Computed properties of SrMg3PbN4 (P1)

This crystal was derived from SrMg3SnN4 (Cm; itself a constructed crystal) by replacing Sn by Pb, then rearranging the Mg and Pb atoms into a pattern of space group P1.

Method
Structure relaxed by HSE06 in the program VASP. Also run on that structure: G0W0@r2SCAN (VASP).

Computing times, on virtual CPUs of a shared AMD EPYC server
Method | k-points | One run
HSE06 (VASP) | 2×2×2 | 7.8 min on 12 CPUs
r2SCAN (VASP) | 3×3×3 | 4.2 min on 2 CPUs
SCAN (VASP) | 3×3×3 | 7.7 min on 1 CPU
B1WC (VASP) | 2×2×2 | 2.7 min on 12 CPUs
G0W0@r2SCAN (VASP) | 2×2×2 | 29 min on 16 CPUs
One run is the wall time to compute the 18-atom cell from scratch, at fixed geometry with those k-points, plus any analysis of its bands, orbitals and charges, which differs between methods. Semilocal runs correct the energies, forces and stresses of HSE06 (VASP) for a coarse k-mesh, and a single run's time leaves them out.

The G0W0@r2SCAN gap is rough, as its basis and k-mesh aren't fully converged. Spin-orbit coupling is left out of the properties listed below, though the crystal holds Pb. The HSE06 k-mesh is coarse, which can put its gap about 0.1 eV off.

Structure
The crystal is triclinic (P1). Its primitive cell in extended XYZ format, in Å:
18
Lattice="-4.1888 -1.7525 -4.3248 4.4171 1.7118 -4.4165 0.0194 -6.9767 -0.032" pbc="T T T"
N 0.709 -5.298 -2.421
N 0.702 -1.702 -2.321
N 2.213 -0.07 -5.257
N 2.199 -3.504 -5.283
N -2.29 -6.988 -3.618
N -2.231 -3.476 -3.6
N -0.769 -1.746 -6.505
N -0.926 -5.244 -6.173
Mg -1.259 -5.211 -3.044
Mg -1.287 -1.783 -2.886
Mg -1.604 -7.125 -5.58
Mg -1.558 -3.367 -5.525
Mg 1.215 -1.753 -6.147
Mg 1.629 -0.034 -3.256
Pb 1.183 -5.338 -6.065
Pb 1.471 -3.469 -3.25
Sr -0.073 -0.109 -0.155
Sr -0.041 -3.407 -0.159

Stability
At 0 K, the machine-learned potential PET-MAD-S 1.6+D3(BJ) finds no imaginary vibration in a supercell of 72 atoms. In HSE06 another ordering, of space group P-1, lies 15 meV/atom lower.

Properties
Band gap (eV): HSE06 gives 1.35, G0W0@r2SCAN gives 1.15
Formation energy (eV/atom): HSE06 gives −0.393
Volume per atom (Å³): HSE06 gives 14.59

In HSE06 the gap is nearly direct in this ordered cell; the valence edge is mainly N p; the conduction edge is mainly N p and N s. PBEsol in the program VASP disagrees on the band gap, giving 0.29 eV. Local-orbital PBEsol in the program SIESTA disagrees on the band gap, giving 0.42 eV.